Relaxed surfaces of CsMg2RhSb3O12H (P-1)

Miller indices refer to the conventional cell with roughly a = 10.8 Å, b = 8.7 Å, c = 9.3 Å, alpha = 122.3°, beta = 89.6°, gamma = 127.9°. A slab's termination, or an adsorbate's site, needn't be the most stable one. Unless it was free, the lattice is the bulk crystal's, which may come from another functional.

A (20-3) slab (8 Cs, 8 H, 16 Mg, 96 O, 8 Rh and 24 Sb atoms), relaxed in r2SCAN with the first 60 atoms held:
160
Lattice="8.7226 0 0 3.4234 22.6613 0 0 0 26.6346" pbc="T T F"
Sb 2.319 0.79 11.626
Mg 3.437 8.429 11.6
Sb 4.561 15.926 11.577
O 4.302 6.389 11.807
Cs 7.481 6.863 11.843
O 5.441 14.085 11.799
Mg 5.237 3.09 11.931
Rh 6.398 10.466 11.946
Sb 7.575 18.065 11.912
O 6.544 21.603 11.881
Sb 8.377 3.251 12.146
Rh 9.553 10.85 12.112
Mg 10.714 18.226 12.126
Cs 8.47 14.453 12.215
O 4.108 22.374 12.177
O 1.788 7.231 12.259
O 2.927 14.927 12.251
Sb 4.91 20.526 12.432
Sb 2.667 5.391 12.48
Mg 3.792 12.887 12.457
O 4.875 11.268 12.948
O 6.075 18.981 12.872
O 3.725 3.849 12.959
O 0.916 4.574 12.98
O 6.816 4.074 13.064
O 7.77 11.472 13.081
O 2.025 12.111 13.121
O 8.985 19.035 13.052
O 3.212 19.653 13.084
H 5.72 0.962 13.344
H 7.451 12.352 13.291
O 2.424 1.202 13.514
O 5.401 1.842 13.553
O 6.356 9.24 13.571
O 4.66 16.322 13.55
O 7.61 16.94 13.583
O 8.296 2.046 13.687
O 3.532 8.74 13.655
O 9.447 9.465 13.676
O 10.519 16.995 13.763
Mg 0.657 0.427 14.177
Sb 1.781 7.923 14.154
Sb 2.962 15.449 14.203
O 2.66 6.083 14.376
O 4.945 21.048 14.384
Cs 8.125 21.523 14.42
Rh 3.618 2.463 14.523
Sb 4.795 10.062 14.489
O 3.764 13.601 14.457
Mg 5.881 17.749 14.508
Rh 6.773 2.848 14.689
Mg 7.934 10.224 14.703
Sb 9.02 17.911 14.723
Cs 5.69 6.45 14.792
O 8.869 6.925 14.828
O 10.05 14.372 14.754
O 11.154 21.89 14.836
Mg 1.012 4.884 15.034
Sb 2.13 12.524 15.008
Sb 3.311 20.05 15.057
Cs 9.482 14.454 7.866
O 9.768 11.136 8.197
O 8.448 2.921 8.33
O 2.902 2.635 8.444
O 6.665 9.709 8.378
O 8.079 17.027 8.41
O 5.747 1.995 8.557
O 3.875 10.387 8.565
O 5.131 17.982 8.569
O 11.036 17.387 8.709
Cs 11.508 22.522 8.749
O 6.711 14.304 8.806
O 8.008 22.121 8.841
Mg 6.293 16.403 8.995
Sb 3.979 1.245 9.074
Sb 5.13 8.953 9.125
H 2.568 16.559 9.144
O 5.836 7.067 9.156
Mg 7.986 10.945 9.214
Sb 6.962 3.257 9.421
Rh 9.22 18.129 9.395
Mg 1.404 3.476 9.47
Sb 2.38 11.185 9.545
O 3.45 7.851 9.567
Rh 3.763 18.621 9.582
O 2.261 0.222 9.74
O 4.478 15.29 9.716
Sb 4.243 5.969 9.79
Sb 5.462 13.441 9.929
Mg 6.723 20.953 9.91
O 5.507 4.325 10.197
O 3.664 12.646 10.191
O 6.534 11.883 10.334
O 7.703 19.163 10.278
O 10.634 19.361 10.432
O 8.313 4.367 10.504
O 2.515 4.963 10.514
O 4.86 20.051 10.507
H 10.387 20.287 10.465
O 9.64 12.115 10.591
H 8.523 8.953 10.804
O 8.201 9.847 10.939
O 4.051 1.628 11.034
O 5.169 9.23 11.025
O 6.997 2.187 11.069
O 2.324 10.029 11.111
O 6.342 16.703 11.09
O 9.196 17.2 11.1
O 1.158 2.34 11.178
O 3.557 17.54 11.207
O 4.315 18.435 15.428
O 2.124 3.285 15.524
O 3.291 10.973 15.456
O 7.399 18.775 15.535
O 10.253 19.272 15.545
O 8.002 4.083 15.61
O 6.174 11.127 15.565
O 9.12 11.686 15.6
O 4.97 3.467 15.695
H 4.648 4.361 15.831
O 3.531 1.199 16.044
O 1.933 8.351 16.121
O 4.858 8.947 16.13
O 3.012 15.924 16.127
H 6.207 15.688 16.169
O 5.961 16.614 16.202
O 6.637 1.431 16.3
O 0.785 0.668 16.444
O 7.664 8.988 16.437
O 8.892 16.812 16.356
Mg 9.872 15.022 16.724
Sb 11.132 22.534 16.705
Sb 8.928 7.345 16.844
O 2.187 13.092 16.895
O 3.394 20.685 16.919
Sb 2.068 2.129 17.09
O 0.998 5.463 17.067
Rh 4.11 17.354 17.053
Mg 3.045 9.838 17.165
Sb 6.209 10.057 17.213
Rh 7.375 17.846 17.24
Mg 5.185 2.369 17.421
Sb 8.041 4.361 17.509
O 7.335 6.247 17.479
H 5.304 19.416 17.49
Sb 9.193 12.069 17.561
Mg 10.301 19.572 17.64
O 8.586 13.854 17.794
O 9.884 21.671 17.828
Cs 5.087 13.453 17.885
O 5.559 18.588 17.925
O 0.574 2.927 18.07
O 7.424 11.319 18.078
O 2.741 17.993 18.065
O 10.269 10.679 18.191
O 8.516 18.948 18.225
O 6.506 3.605 18.257
O 4.724 10.393 18.305
O 3.403 2.178 18.437
Cs 7.113 21.521 18.769

A (11-1) slab (6 Cs, 6 H, 12 Mg, 72 O, 6 Rh and 18 Sb atoms), relaxed in r2SCAN:
120
Lattice="8.7208 0 0 -1.5007 14.1681 0 0 0 29.262" pbc="T T F"
O 2.885 1.047 8.235
Cs 3.001 8.876 8.691
O 1.366 11.286 8.693
O 0.264 1.35 8.766
O 5.915 1.474 8.933
Mg 1.545 13.338 8.867
Rh 1.971 2.339 9.106
Mg 7.427 2.721 9.356
O 3.305 3.659 9.47
Sb 6.086 6.382 9.553
O 0.517 3.703 9.749
O 5.822 8.472 9.7
O -0.222 12.988 9.709
O 6.233 4.211 10.015
O -0.059 9.1 10.097
Sb 0.126 11.069 10.121
O 5.782 13.357 10.134
O 2.82 13.466 10.306
Sb 0.169 0.278 10.44
Sb 5.816 0.564 10.574
H 4.086 10.735 10.643
H 0.525 3.527 10.702
O 4.477 5.998 10.692
O 1.764 1.442 10.814
Sb 4.555 3.956 10.983
O 7.06 10.859 11.002
O 7.546 1.601 11.092
Cs 1.386 6.33 11.223
O 7.093 6.821 11.235
Sb 6.989 8.856 11.242
O 4.723 2.031 11.463
O 4.186 11.139 11.507
O 1.222 11.22 11.654
Mg 5.838 12.291 11.93
Rh 2.754 12.528 12.054
O -1.284 13.546 12.229
O 2.972 3.889 12.27
O 4.322 13.743 12.347
Mg 2.968 1.725 12.417
O 5.476 8.612 12.466
Mg 5.45 6.6 12.705
O 5.4 4.497 12.782
O 2.623 8.762 12.848
O 1.518 13.888 12.837
O -0.499 8.883 12.87
Rh 4.212 9.94 13.218
Mg 1.055 10.194 13.312
O 1.288 1.549 13.69
O 5.728 11.283 13.653
Cs 7.018 2.035 13.847
O 3.674 6.297 13.764
O 2.76 11.267 13.775
Sb -0.147 13.684 13.826
Sb 3.848 4.333 14.057
O 0.929 6.698 14.19
O -0.118 11.698 14.189
O 3.808 2.313 14.301
O 6.656 6.784 14.296
H 7.878 4.335 14.55
Sb 2.589 7.774 14.582
Sb -0.587 8.017 14.68
H 2.845 11.455 14.712
O 4.067 9.007 14.966
O 6.915 13.478 14.961
O 2.12 4.093 15.073
O 1.073 9.092 15.072
Sb 6.875 11.458 15.205
Sb 2.149 2.106 15.436
Cs 3.705 13.756 15.415
O 7.963 4.524 15.487
O 7.049 9.493 15.498
O 2.215 0.074 15.572
O 4.994 4.507 15.609
Mg 0.947 5.596 15.95
Rh 6.511 5.851 16.044
O 0.484 1.903 16.425
O 2.501 6.907 16.392
O -0.621 7.029 16.414
O 5.323 11.294 16.48
Mg 5.273 9.191 16.557
O 5.246 7.179 16.796
Mg -0.966 14.066 16.845
O 6.401 2.048 16.915
O 3.286 2.244 17.033
O -0.97 11.902 16.992
Rh 7.969 3.263 17.208
Mg 4.885 3.5 17.332
O 0.779 4.57 17.608
O 6.537 4.652 17.755
O 5.999 13.759 17.799
Sb 3.734 6.934 18.02
O 3.629 8.97 18.027
Cs 0.616 9.461 18.039
O 4.677 0.021 18.17
O 3.662 4.931 18.26
Sb 6.168 11.834 18.279
O 1.739 0.18 18.448
H 6.637 5.055 18.619
O 6.246 9.792 18.57
H 1.477 12.263 18.56
Sb 6.408 1.058 18.688
Sb 3.334 1.345 18.822
O 7.902 2.325 18.956
O 4.94 2.434 19.128
Sb 1.876 4.721 19.141
O 2.061 6.69 19.165
O 4.49 11.58 19.247
O 1.485 12.088 19.513
O 2.224 2.803 19.553
O 4.901 7.319 19.562
Sb 4.637 9.409 19.709
O 7.418 12.132 19.792
Mg 3.296 13.069 19.906
Rh 0.031 13.452 20.156
O 6.308 0.149 20.329
Mg 0.457 2.452 20.395
O 3.238 0.273 20.496
O 0.636 4.505 20.569
Cs 7.722 6.914 20.57
O 0.618 0.576 21.027

A (20-1) slab (6 Cs, 6 H, 12 Mg, 72 O, 6 Rh and 18 Sb atoms), relaxed in r2SCAN with the first 54 atoms held:
120
Lattice="8.7226 0 0 -1.0253 13.9147 0 0 0 30.6448" pbc="T T F"
O 1.024 6.711 12.626
Mg 4.128 8.654 12.601
O 3.934 6.615 12.788
O 1.788 1.824 12.938
O 6.942 11.094 12.936
Mg -0.013 12.106 13.064
H -0.223 4.093 13.22
H 3.646 11.13 13.228
Mg 3.437 3.117 13.384
O 5.204 4.129 13.512
O 1.635 13.399 13.51
O -0.51 8.609 13.66
Mg 8.018 6.569 13.847
O 2.399 8.512 13.822
O 8.181 4.53 14.013
Sb 2.434 6.519 14.111
Cs 4.665 13.338 14.062
O 2.354 4.568 14.253
O 5.349 8.903 14.301
O -0.879 13.63 14.437
Sb 7.047 9.973 14.51
Sb 1.781 0.885 14.724
O -0.041 11.105 14.937
O 3.532 1.804 14.994
Rh 6.398 4.229 15.124
O 6.505 6.318 15.1
O 6.356 2.202 15.308
O 0.873 6.392 15.337
O 0.724 2.275 15.545
Rh 0.83 4.364 15.521
O 3.697 6.789 15.651
O 6.245 11.403 15.707
Sb 5.448 7.708 15.92
Sb -0.843 12.535 16.135
O 7.082 8.877 16.207
O 0.855 13.605 16.344
O 4.875 4.026 16.392
Sb 4.795 2.074 16.534
O 7.77 4.064 16.632
Cs 1.539 9.17 16.583
O 4.83 0.081 16.823
Mg 7.934 2.024 16.797
O 6.714 13.899 16.984
O 2.025 4.464 17.133
O 4.568 9.108 17.135
Mg 3.792 5.476 17.261
H 7.451 4.5 17.425
H 2.558 11.378 17.416
Mg 6.217 10.401 17.58
O 5.441 6.769 17.707
O -0.738 11.414 17.709
O 3.295 1.979 17.857
O 6.205 1.882 18.018
Mg 2.075 13.854 18.044
H 5.594 11.902 8.124
O 5.651 12.843 8.318
Cs 3.769 8.49 8.436
O 6.975 8.296 8.855
O 5.394 1.337 9.442
Mg -0.348 9.699 9.427
O 1.391 10.631 9.363
Sb 7.338 13.105 9.717
Mg 4.273 13.277 9.736
O 4.242 11.135 9.985
O 7.236 11.149 10.025
O 2.638 1.682 10.203
O 5.106 6.434 10.246
Sb 4.427 2.509 10.525
Sb 6.654 7.606 10.588
O 5.933 3.78 10.777
Rh 2.503 10.839 10.842
O 2.612 12.93 10.794
O -0.256 8.398 10.902
O 2.559 8.848 11.114
O 5.835 13.062 11.06
Rh 5.706 11.014 11.293
O 3.503 4.072 11.435
O 5.619 8.981 11.4
O -0.128 13.407 11.477
Sb 2.614 0.402 11.711
Sb 5.092 5.241 11.867
O 6.83 6.323 12.11
O 4.341 1.484 12.196
Cs 7.612 1.843 12.225
O 1.076 10.643 12.197
Sb 1.018 8.66 12.363
O 3.944 10.717 12.416
O 2.259 11.79 18.228
Sb 5.186 13.848 18.282
Cs -0.383 6.75 18.419
O 2.887 7.109 18.449
O 5.127 11.865 18.448
O 0.399 2.271 18.534
Sb 2.136 3.352 18.778
Sb 4.614 8.191 18.934
O 3.725 4.521 19.209
O 6.331 9.101 19.168
O 0.585 13.526 19.244
Rh 0.498 11.494 19.352
O 3.645 13.66 19.53
O 0.369 9.446 19.584
O 7.485 0.195 19.743
Rh 3.701 11.669 19.803
O 1.296 4.813 19.868
O 3.591 9.577 19.851
Sb 0.575 0.987 20.057
Sb 2.802 6.084 20.12
O 2.123 2.159 20.399
O 4.591 6.911 20.441
O 7.69 11.359 20.62
O 1.961 11.373 20.66
Mg 1.931 9.23 20.909
Sb 7.589 9.402 20.927
O 1.834 7.256 21.202
Mg 6.552 12.809 21.218
O 4.813 11.877 21.282
O 0.254 0.297 21.79
Cs 3.459 0.103 22.209
O 0.553 9.664 22.327
H 0.609 10.606 22.52

A (10-1) slab (4 Cs, 4 H, 8 Mg, 48 O, 4 Rh and 12 Sb atoms), relaxed in r2SCAN with the first 28 atoms held:
80
Lattice="8.7226 0 0 2.7802 8.4069 0 0 0 30.0186" pbc="T T F"
Sb 6.932 2.882 12.508
Mg 1.348 2.971 12.762
O 4.017 0.722 13.533
O 5.901 6.261 13.563
O 5.432 3.46 13.702
O 6.967 1.3 13.754
Sb 4.267 5.066 13.757
O 1.153 1.297 13.942
O 8.342 3.457 13.89
Sb 5.099 8.097 13.887
O 2.568 4.035 14.111
O 3.465 6.903 14.081
Mg 5.237 1.786 14.883
Sb 8.377 1.874 15.136
H 8.5 7.735 15.575
O 4.302 4.964 15.775
O 5.204 7.912 15.81
O 5.401 0.101 16.044
Cs 7.481 5.405 15.955
O 3.725 2.194 16.093
Sb 2.667 3.808 16.11
O 8.296 0.254 16.233
Mg 3.437 6.97 16.204
O 6.816 2.376 16.262
O 9.639 2.878 16.336
O 10.511 5.627 16.464
Rh 3.618 0.396 17.157
Rh 6.773 0.711 17.433
Cs 0.27 0.776 7.939
Sb 4.705 5.393 8.256
O 6.27 0.198 8.626
O 7.395 3.079 8.905
O 1.587 3.381 9.236
O 8.74 5.754 9.182
Mg 5.71 2.101 9.317
O 4.562 3.749 9.295
O 3.195 5.977 9.295
O 5.973 6.501 9.371
Sb 7.772 7.397 9.353
O 3.926 0.783 9.571
H 1.754 2.517 9.648
Rh 8.501 3.972 10.137
Rh 2.985 4.285 10.461
O 5.688 1.841 11.335
O 7.656 7.506 11.314
O 8.506 2.385 11.379
O 6.992 4.483 11.367
Sb 3.922 0.93 11.547
O 9.95 4.637 11.538
Mg 5.929 6.189 11.461
Cs 10.863 7.819 11.451
O 2.85 2.535 11.555
O 4.159 5.237 11.822
H 9.681 5.482 11.905
O 5.089 8.17 11.873
O 2.619 3.895 18.12
O 3.475 6.734 18.256
O 6.355 7.133 18.325
O 2.118 0.838 18.352
O 5.064 0.924 18.411
Mg 1.055 2.539 18.358
Sb 10.506 5.729 18.432
O 9.46 7.337 18.53
O 8.792 4.573 18.623
O 7.964 1.675 18.719
Cs 5.363 3.918 18.937
Sb 4.887 7.645 19.547
Mg 8.057 7.796 19.892
O 10.458 5.442 20.436
O 9.63 2.811 20.53
Sb 8.056 1.494 20.616
Sb 8.649 4.516 20.571
O 3.56 0.017 20.748
O 0.768 0.213 20.789
O 4.422 6.261 20.76
O 7.807 6.08 21.068
O 6.926 0.077 21.203
O 7.225 3.195 21.179
Mg 2.604 6.965 21.25
H 6.2 8.023 21.614

A (12-3) slab (10 Cs, 10 H, 20 Mg, 120 O, 10 Rh and 30 Sb atoms), relaxed in r2SCAN with the first 66 atoms held:
200
Lattice="8.8546 0 0 -1.8026 22.5791 0 0 0 28.8407" pbc="T T F"
Mg 7.089 3.255 12.287
Rh 6.647 10.749 12.364
Sb 5.984 18.273 12.389
H 0.417 1.86 12.498
O -0.372 4.735 12.844
O -1.522 19.708 12.791
O 2.632 4.678 12.851
O 4.906 11.769 12.918
O 7.868 12.251 12.901
O 1.363 19.758 12.914
O 5.438 4.25 13.008
O 2.095 12.218 12.971
O 4.421 19.289 12.988
O 1.055 6.827 13.322
O 6.565 14.795 13.285
O 5.78 22.335 13.305
O 4.136 6.794 13.392
O 7.097 7.276 13.375
O 3.521 14.309 13.45
O 0.517 14.367 13.442
O -0.016 21.865 13.379
O 2.868 21.916 13.502
H 2.732 17.185 13.795
Sb 6.02 0.771 13.904
Rh 5.357 8.296 13.929
Mg 4.915 15.789 14.006
Cs 0.201 17.233 14.24
O 7.008 2.535 14.281
Sb 8.298 6.096 14.318
O 6.367 10.027 14.34
Sb 7.724 13.558 14.32
O 5.97 17.673 14.285
Mg 7.046 21.123 14.287
Sb 2.009 13.511 14.521
O 3.367 17.043 14.501
Sb 1.435 20.974 14.523
O 4.528 1.956 14.56
Mg 2.687 5.946 14.553
O 3.763 9.396 14.555
Cs 0.678 9.837 14.601
Mg 4.818 11.28 14.835
Sb 5.516 3.719 14.937
Rh 4.376 18.774 14.912
H 7.001 9.885 15.046
O 6.865 5.154 15.339
O 0.362 12.703 15.398
O 6.212 12.76 15.391
O 5.597 20.276 15.448
O 3.953 4.735 15.536
O 0.895 5.205 15.462
O 2.636 19.794 15.466
O -0.176 20.243 15.518
O 3.168 12.275 15.555
O 6.097 0.241 15.833
O -0.484 7.311 15.927
O 5.312 7.781 15.852
O 1.865 14.819 15.94
O 7.639 14.852 15.87
O 4.827 15.301 15.923
O 2.4 7.362 16.05
O 1.251 22.335 15.997
O -1.754 22.392 15.99
H 2.264 2.631 16.342
Sb 3.749 8.797 16.452
Rh 3.086 16.321 16.476
Mg 4.447 1.236 16.554
Cs 3.813 1.4 7.438
O 4.623 5.025 8.125
O 0.506 21.321 8.129
O 1.4 6.341 8.201
O 3.789 13.073 8.217
O 1.002 13.863 8.316
O 6.239 20.741 8.323
O 7.406 5.873 8.415
O 7.04 13.232 8.424
O 3.349 21.137 8.386
Cs 3.569 16.118 8.761
O 1.431 1.575 8.94
Sb -0.087 7.209 8.917
Rh -0.701 14.628 8.923
Mg -1.215 22.173 8.859
O 0.776 9.036 8.982
H 6.962 1.196 9.112
Mg 2.806 5.261 9.129
Sb 2.25 12.73 9.256
O 0.366 16.467 9.278
Sb 1.71 20.443 9.261
O 7.824 0.916 9.433
Sb 5.983 5.002 9.442
O 7.23 8.422 9.418
Mg 5.427 12.569 9.369
O 6.601 15.894 9.465
Sb 4.853 20.25 9.461
Rh 0.128 2.58 9.849
Sb -0.659 10.255 9.751
Mg -1.081 17.717 9.862
O 3.135 19.206 9.989
H 0.816 16.247 10.104
O 0.807 11.662 10.18
O 0.201 19.368 10.228
O 7.12 3.677 10.271
O 1.34 4.179 10.313
O 3.631 11.71 10.437
O 5.922 18.792 10.385
O 4.382 4.209 10.515
O 6.595 11.269 10.461
O -0.041 6.751 10.826
O -1.257 21.832 10.818
O 5.767 6.34 10.905
O 2.783 6.355 10.894
O 2.291 13.893 10.869
O 5.158 13.905 10.945
O -0.705 14.391 10.858
O 1.612 21.455 10.91
O 4.621 21.33 11
H 4.972 9.185 11.278
Rh 7.648 0.275 11.411
Sb 6.481 15.334 11.358
Mg 7.163 7.795 11.458
Cs 2.41 9.21 11.587
Cs 3.131 1.789 11.692
O -0.624 9.66 11.656
O 8.62 2.019 11.8
Sb 1.16 5.489 11.767
Mg 0.503 13.058 11.76
O -1.362 17.11 11.768
Sb -0.081 20.652 11.786
O 6.067 1.365 12.005
Sb 4.279 5.486 11.987
O 5.621 9.029 11.969
Sb 3.725 12.953 11.982
O 4.998 16.525 11.984
Mg 3.167 20.514 12.086
O 5.469 3.126 16.836
Mg 6.566 6.556 16.755
O 4.735 10.544 16.857
Sb 6.008 14.117 16.859
O 4.113 18.04 16.872
Sb 5.454 21.583 16.853
O 2.916 2.471 17.041
Cs 8.405 2.701 17.149
Sb 0.959 6.417 17.054
O 2.241 9.96 17.072
Mg 0.375 14.012 17.081
Sb -0.281 21.581 17.073
O 1.502 17.409 17.185
Cs 7.323 17.86 17.254
Rh 3.888 4.216 17.429
Mg 2.57 19.275 17.382
Sb 3.252 11.736 17.483
H 4.761 17.885 17.563
O 5.112 5.74 17.84
O 8.121 5.615 17.93
O 4.575 13.164 17.896
O 3.966 20.729 17.936
O 6.951 20.715 17.946
O 2.135 5.238 18.023
O 1.584 12.679 17.983
O 7.442 13.177 17.972
O 0.919 20.318 18.015
O 7.154 0.281 18.326
O 6.102 15.359 18.403
O 3.138 15.801 18.38
O 1.342 0.312 18.527
O 3.811 8.277 18.456
O 4.416 0.814 18.569
O 0.678 7.702 18.613
H 0.063 10.822 18.737
O 0.072 15.407 18.66
O 6.599 7.864 18.852
Rh 2.553 1.911 18.992
Mg 1.96 9.353 18.978
Sb 1.537 16.815 19.089
O 3.712 3.574 19.407
Sb 4.88 6.819 19.38
O 3.132 11.175 19.376
O 2.504 18.648 19.423
Sb 3.75 22.068 19.399
Mg 4.307 14.5 19.472
Sb 8.024 6.627 19.58
O 0.512 10.603 19.563
Sb 7.483 14.339 19.585
H 4.573 3.295 19.728
Mg 6.927 21.809 19.712
O 1.25 2.915 19.901
Rh 1.579 12.441 19.918
O 0.103 18.033 19.859
Sb 0.966 19.861 19.923
Mg 2.093 4.897 19.982
Cs 6.165 10.952 20.079
O 2.694 13.838 20.417
O 2.327 21.197 20.426
O 6.384 5.933 20.454
O 3.494 6.329 20.517
O -0.124 13.207 20.525
O 5.945 13.997 20.623
O -0.521 20.729 20.64
O 0.372 5.749 20.712
O 5.11 22.044 20.716
Cs 7.723 3.091 21.403

A (-212) slab (8 Cs, 8 H, 16 Mg, 96 O, 8 Rh and 24 Sb atoms), relaxed in r2SCAN:
160
Lattice="13.7406 0 0 6.1805 12.837 0 0 0 28.3865" pbc="T T F"
O 5.684 5.784 8.321
O 11.811 10.723 8.299
Cs 8.433 4.549 8.353
Sb 9.73 10.858 8.424
O 3.382 2.521 8.697
Mg 4.643 4.197 8.716
O 7.652 10.693 8.891
O 5.974 2.728 8.963
O 14.519 3.776 9.221
Cs 18.866 12.6 9.175
O 14.487 11.556 9.254
Rh 5.61 7.327 9.363
O 7.649 7.77 9.39
O 3.675 7.362 9.49
Sb 13.203 10.233 9.512
O 9.875 12.616 9.458
O 12.252 8.332 9.597
Sb 4.834 1.371 9.652
O 10.739 3.659 9.713
Mg 12.692 3.873 9.81
H 8.147 7.231 10.026
O 10.217 0.921 10.139
O 14.668 8.886 10.096
O 9.678 9.791 10.095
Mg 8.332 0.437 10.237
Sb 2.179 3.015 10.223
O 3.431 4.623 10.272
H 5.037 9.772 10.259
Rh 7.72 9.562 10.406
O 6.289 0.455 10.537
O 5.69 9.128 10.542
O 1.221 1.269 10.567
O 12.565 5.677 10.594
Sb 13.613 7.345 10.605
O 5.461 6.55 11.124
O 3.754 1.912 11.185
Sb 10.423 2.494 11.223
O 12.493 2.486 11.229
Sb 3.431 6.414 11.179
O 15.162 6.379 11.309
Mg 11.022 8.935 11.267
O 12.408 10.415 11.266
Mg 2.733 0 11.357
O 7.661 11.228 11.532
O 8.432 2.379 11.554
O 10.139 7.032 11.568
O 15.13 3.369 12.066
O 7.701 8.374 12.117
O 14.468 12.557 12.131
Cs 6.112 3.966 12.228
Sb 13.962 1.746 12.272
O 12.678 7.621 12.282
Rh 12.372 12.149 12.273
O 10.474 4.248 12.419
Sb 11.585 5.841 12.398
Mg 5.727 8.257 12.404
H 15.256 12.064 12.38
O 19.133 12.827 12.37
O 17.347 7.976 12.49
O 10.394 12.028 12.469
O 3.372 5.459 12.931
O 10.335 1.514 13.013
O 1.626 0.55 13.114
Mg 15.011 5.156 13.084
Cs 14.997 9.65 13.095
Sb 9.084 7.567 13.197
O 10.252 9.193 13.179
Sb 6.79 11.649 13.216
Rh 8.398 1.379 13.294
H 5.556 1.538 13.288
O 13.04 5.039 13.401
O 5.613 10.032 13.41
O 6.301 0.96 13.483
O 8.021 5.897 13.463
O 13.139 2.107 14.009
O 10.588 6.437 14.037
O 12.259 11.124 14.013
Mg 11.772 0.624 14.1
O 5.546 7.071 14.074
Sb 10.273 10.974 14.117
Mg 9.622 4.526 14.287
Sb 3.561 7.014 14.269
O 8.288 10.916 14.313
O 16.987 11.551 14.349
O 8.255 3.044 14.378
O 15.315 6.863 14.374
O 15.093 4.19 14.903
O 19.554 12.091 14.924
O 8.354 0.111 14.985
O 8.221 7.956 14.976
H 2.097 3.613 15.098
Rh 12.996 3.772 15.093
Sb 7.044 6.339 15.17
O 17.322 8.795 15.207
Sb 18.49 10.421 15.189
O 6.028 4.6 15.273
Cs 12.577 8.337 15.292
Mg 12.564 12.832 15.302
O 11.059 3.636 15.374
O 10.462 12.528 15.455
O 3.44 5.959 15.918
O 10.227 10.012 15.896
O 10.92 0.902 15.967
O 8.441 5.161 16.017
H 12.319 5.924 16.007
Mg 8.107 9.731 15.983
Sb 15.99 12.146 15.989
Sb 7.432 3.405 16.114
Rh 15.202 5.839 16.114
O 14.896 10.367 16.105
Cs 1.541 1.185 16.159
O 6.264 1.781 16.32
O 13.106 5.431 16.256
O 6.133 9.614 16.269
O 12.962 2.772 16.832
O 17.435 10.956 16.819
O 6.172 6.759 16.855
Mg 4.92 5.151 17.03
O 15.166 7.572 17.12
Mg 16.553 9.053 17.119
O 12.412 11.609 17.077
O 8.901 2.665 17.158
Sb 10.971 2.657 17.164
O 3.899 3.239 17.201
Sb 10.403 11.574 17.207
O 8.373 11.438 17.262
O 6.433 3.881 17.819
O 15.105 4.695 17.849
O 8.144 8.859 17.845
Sb 13.962 10.643 17.782
O 15.01 12.311 17.793
Rh 6.114 8.426 17.98
O 4.223 0.528 18.114
Mg 13.062 4.713 18.15
H 8.797 8.216 18.127
Sb 5.474 2.135 18.164
O 11.177 4.229 18.248
O 4.156 8.196 18.291
O 12.906 9.101 18.291
H 5.687 10.756 18.361
Mg 8.702 1.278 18.577
O 10.655 1.491 18.673
Sb 2.819 3.78 18.734
O 15.323 9.655 18.789
O 3.959 5.372 18.929
Sb 14.372 7.754 18.875
O 10.159 10.626 18.897
O 6.185 10.218 18.996
Rh 8.224 10.661 19.023
O 13.087 6.432 19.132
O 6.875 1.375 19.165
Cs 8.708 5.387 19.212
O 1.68 2.422 19.424
O 6.182 7.295 19.495
Mg 3.01 0.953 19.671
O 4.272 2.63 19.69
Cs 12.961 0.602 20.034
Sb 4.104 7.13 19.962
O 15.763 7.264 20.088
O 8.15 12.203 20.066
